Relaxed point defects in Ba2V2O5 (P4/mmm)

Each is one defect in a periodic cell, named by the atoms that it adds and removes. Nearby atoms may have rearranged, and its site needn't be the most stable one. Unless it was free, the lattice is the bulk crystal's, which may come from another functional.

One O vacancy (Ba16O39V16, net moment 0.5 μB), relaxed in r2SCAN:
71
Lattice="-7.8499 -7.8499 0 0 7.8499 8.1449 -15.6998 15.6998 16.2898" pbc="T T T"
Ba -11.773 -3.923 4.072
Ba -7.86 -3.915 4.073
Ba -7.852 -0.002 4.072
O -11.828 -1.968 6.014
O -7.796 -1.957 6.014
O -9.807 0.054 6.014
V -5.887 1.962 6.039
O -1.968 3.871 6.014
O -5.887 0.096 6.094
O -7.754 1.962 6.094
O -4.021 1.962 6.094
O -5.887 3.829 6.094
V -1.962 5.887 6.115
V -9.83 1.962 6.249
V -5.887 5.905 6.249
Ba -11.776 0.001 8.136
O -9.788 1.962 8.127
O -5.887 5.863 8.127
O -13.737 1.962 8.176
Ba -7.857 3.932 8.154
O -9.812 5.887 8.164
V -13.737 1.962 10.044
V -9.812 5.887 10.022
V -9.852 1.962 10.127
V -5.887 5.927 10.127
O -13.737 3.927 10.272
O -9.809 3.923 10.255
O -11.777 5.891 10.255
O -7.848 5.884 10.255
O -5.887 7.848 10.272
O -9.816 7.852 10.255
O -7.852 9.812 10.272
O -3.923 9.812 10.272
Ba -19.615 3.935 12.218
Ba -15.701 3.927 12.217
Ba -15.71 7.84 12.218
Ba -11.765 7.84 12.218
O -13.737 7.846 14.145
O -15.704 9.812 14.145
O -11.771 9.812 14.145
O -13.737 11.779 14.145
O -19.678 5.893 14.159
O -15.646 5.882 14.159
O -17.668 7.903 14.159
O -9.807 11.721 14.159
V -13.737 9.812 14.334
V -9.812 13.737 14.26
V -17.645 9.812 14.394
V -13.737 13.72 14.394
Ba -15.699 7.851 16.281
O -17.687 9.812 16.272
Ba -19.618 11.782 16.299
Ba -15.699 11.774 16.281
Ba -11.776 11.774 16.281
O -17.662 13.737 16.309
O -13.737 13.762 16.272
Ba -15.707 15.693 16.299
Ba -11.768 15.693 16.299
V -17.662 13.737 18.167
V -17.622 9.812 18.272
V -13.737 13.697 18.272
O -21.587 11.685 18.382
O -17.666 11.773 18.4
O -19.627 13.734 18.4
O -15.698 13.741 18.4
O -17.659 15.702 18.4
O -13.737 15.79 18.382
O -15.61 17.662 18.382
V -13.737 17.662 18.427
O -11.865 17.662 18.382
Ba -19.623 15.698 20.362
